Relaxed point defects in Co6GeB2 (Immm)

Each is one defect in a periodic cell, named by the atoms that it adds and removes. Nearby atoms may have rearranged, and its site needn't be the most stable one. Unless it was free, the lattice is the bulk crystal's, which may come from another functional.

One Co vacancy (B16Co47Ge8, net moment 56.7 μB), relaxed in r2SCAN:
71
Lattice="-6.6744 -6.8448 0 -6.6744 6.8448 0 6.6744 0 -7.5772" pbc="T T T"
Co -4.741 -1.261 -7.558
Co 4.741 -1.261 -7.558
B 0 4.417 -7.563
Ge -6.674 0.197 -7.225
B -3.336 0.024 -6.694
B 3.336 0.024 -6.694
Co -1.28 -3.502 -6.22
Co 1.28 -3.502 -6.22
Co -1.317 3.396 -6.196
Co 1.317 3.396 -6.196
Co 0 -1.445 -5.764
Co 0 1.393 -5.759
Co -6.674 -1.472 -5.743
Co -3.334 -4.832 -5.613
Co -3.303 -2.041 -5.611
Co -3.34 2.013 -5.613
Co -3.371 4.804 -5.611
Co -8.715 -0.035 -5.161
Co -4.633 -0.035 -5.161
Co -2.02 -0.009 -5.172
Co 2.02 -0.009 -5.172
B 0 -3.352 -4.671
B 0 3.398 -4.674
Ge -6.674 0.056 -3.89
B -3.323 -5.853 -3.806
Co -5.301 -4.736 -3.762
Co -1.355 -4.727 -3.84
Ge -3.327 -3.424 -3.797
Co -5.295 -2.13 -3.787
B -3.338 -0.991 -3.798
Ge 0 -0.012 -3.775
B -3.351 0.992 -3.806
Co -5.319 2.118 -3.84
Co -1.374 2.109 -3.762
Ge -3.347 3.421 -3.797
Co -1.379 4.715 -3.787
B -3.336 5.854 -3.798
Co -1.361 -2.106 -3.728
Co -5.313 4.738 -3.728
B -6.674 -3.431 -2.897
B -6.674 3.388 -2.902
Co -8.692 -0.006 -2.439
Co -4.657 -0.006 -2.439
Co -2.044 0.009 -2.415
Co 2.044 0.009 -2.415
Co -3.309 -4.814 -1.989
Co -3.328 -2.021 -1.973
Co -3.366 2.031 -1.989
Co -3.346 4.823 -1.973
Co -6.674 -1.383 -1.846
Co 0 1.335 -1.757
Co -6.674 1.403 -1.848
Co 0 -1.29 -1.701
Co -7.982 -3.423 -1.39
Co -5.367 -3.423 -1.39
Co -7.961 3.454 -1.371
Co -5.388 3.454 -1.371
B -9.999 -0.01 -0.904
B -3.35 -0.01 -0.904
B -6.674 -4.403 -0.035
Ge -3.33 -3.416 -0.009
B -6.674 -2.454 -0.013
Co -8.634 -1.307 -0.006
Co -4.715 -1.307 -0.006
Ge -6.674 -0.008 -0.003
Co -11.361 1.313 -0.05
Co -8.627 1.3 -0.022
Co -4.722 1.3 -0.022
Co -1.988 1.313 -0.05
B -6.674 2.425 -0.013
Ge -3.345 3.429 -0.009

One Ge vacancy (B16Co48Ge7, net moment 61.1 μB), relaxed in r2SCAN:
71
Lattice="-6.6744 -6.8448 0 -6.6744 6.8448 0 6.6744 0 -7.5772" pbc="T T T"
B -3.341 0 -6.687
B 3.341 0 -6.687
Co -1.296 -3.43 -6.211
Co 1.296 -3.43 -6.211
Co -1.296 3.43 -6.211
Co 1.296 3.43 -6.211
Co -6.674 -1.268 -5.937
Co -6.674 1.268 -5.937
Co 0 -1.404 -5.735
Co 0 1.404 -5.735
Co -3.339 -4.82 -5.613
Co -3.336 -2.025 -5.613
Co -3.336 2.025 -5.613
Co -3.339 4.82 -5.613
Co -8.73 0 -5.163
Co -4.619 0 -5.163
Co -2.016 0 -5.158
Co 2.016 0 -5.158
B 0 -3.377 -4.677
B 0 3.377 -4.677
Co -1.363 -4.733 -3.856
Co -5.312 -2.112 -3.856
Co -5.312 2.112 -3.856
Co -1.363 4.733 -3.856
B -3.337 -5.853 -3.789
Ge -3.337 -3.422 -3.789
B -3.337 -0.992 -3.789
Ge -6.674 0 -3.845
B -3.337 0.992 -3.789
Ge -3.337 3.422 -3.789
B -3.337 5.853 -3.789
Co -5.312 -4.733 -3.721
Co -1.363 -2.112 -3.721
Ge 0 0 -3.732
Co -1.363 2.112 -3.721
Co -5.312 4.733 -3.721
B -6.674 -3.377 -2.9
B -6.674 3.377 -2.9
Co -8.691 0 -2.419
Co -4.658 0 -2.419
Co -2.056 0 -2.414
Co 2.056 0 -2.414
Co -3.336 -4.82 -1.964
Co -3.339 -2.025 -1.964
Co -3.339 2.025 -1.964
Co -3.336 4.82 -1.964
Co -6.674 -1.404 -1.842
Co -6.674 1.404 -1.842
Co 0 -1.268 -1.64
Co 0 1.268 -1.64
Co -7.97 -3.43 -1.367
Co -5.379 -3.43 -1.367
Co -7.97 3.43 -1.367
Co -5.379 3.43 -1.367
B -10.016 0 -0.89
B -3.333 0 -0.89
B -6.674 -4.417 0
Ge -3.337 -3.422 0
B -6.674 -2.426 0
Co -11.471 -1.252 0
Co -8.627 -1.302 0
Co -4.722 -1.302 0
Co -1.878 -1.252 0
Ge -6.674 0 0
Co -11.471 1.252 0
Co -8.627 1.302 0
Co -4.722 1.302 0
Co -1.878 1.252 0
B -6.674 2.426 0
Ge -3.337 3.422 0
B -6.674 4.417 0

One B vacancy (B15Co48Ge8, net moment 58.7 μB), relaxed in r2SCAN:
71
Lattice="-6.6744 -6.8448 0 -6.6744 6.8448 0 6.6744 0 -7.5772" pbc="T T T"
B -3.329 -0.009 -6.683
B 3.329 -0.009 -6.683
Co -1.324 -3.425 -6.208
Co 1.324 -3.425 -6.208
Co -1.296 3.424 -6.203
Co 1.296 3.424 -6.203
Co -6.674 -1.375 -5.787
Co 0 -1.429 -5.762
Co -6.674 1.433 -5.755
Co 0 1.389 -5.767
Co -3.344 -4.816 -5.602
Co -3.342 -2.024 -5.604
Co -3.331 2.029 -5.602
Co -3.333 4.821 -5.604
Co -8.71 0.012 -5.163
Co -4.639 0.012 -5.163
Co -2.026 -0.007 -5.159
Co 2.026 -0.007 -5.159
B 0 -3.418 -4.699
B 0 3.42 -4.675
B -3.337 -5.85 -3.789
Co -5.302 -4.72 -3.797
Co -1.372 -4.72 -3.781
Ge -3.337 -3.418 -3.789
Co -5.305 -2.114 -3.814
Co -1.369 -2.114 -3.763
B -3.337 -0.991 -3.789
Ge -6.674 0.005 -3.8
Ge 0 0.005 -3.777
B -3.337 0.995 -3.789
Co -5.302 2.125 -3.781
Co -1.372 2.125 -3.797
Ge -3.337 3.427 -3.789
Co -5.305 4.731 -3.763
Co -1.369 4.731 -3.814
B -3.337 5.853 -3.789
B -6.674 -3.418 -2.878
B -6.674 3.42 -2.902
Co -8.701 -0.007 -2.418
Co -4.648 -0.007 -2.418
Co -2.035 0.012 -2.415
Co 2.035 0.012 -2.415
Co -3.331 -4.816 -1.975
Co -3.333 -2.024 -1.973
Co -3.344 2.029 -1.975
Co -3.342 4.821 -1.973
Co -6.674 -1.429 -1.815
Co 0 -1.375 -1.79
Co -6.674 1.389 -1.811
Co 0 1.433 -1.822
Co -7.999 -3.425 -1.369
Co -5.35 -3.425 -1.369
Co -7.971 3.424 -1.374
Co -5.378 3.424 -1.374
B -10.004 -0.009 -0.895
B -3.345 -0.009 -0.895
Ge -6.674 -6.759 0
B -6.674 -2.48 0
Co -11.393 -1.294 0
Co -8.642 -1.314 0
Co -4.707 -1.314 0
Co -1.956 -1.294 0
Ge -6.674 -0.026 0
Co -11.346 1.295 0
Co -8.631 1.288 0
Co -4.718 1.288 0
Co -2.003 1.295 0
B -6.674 2.429 0
Ge -10.004 3.415 0
Ge -3.344 3.415 0
B -6.674 4.427 0
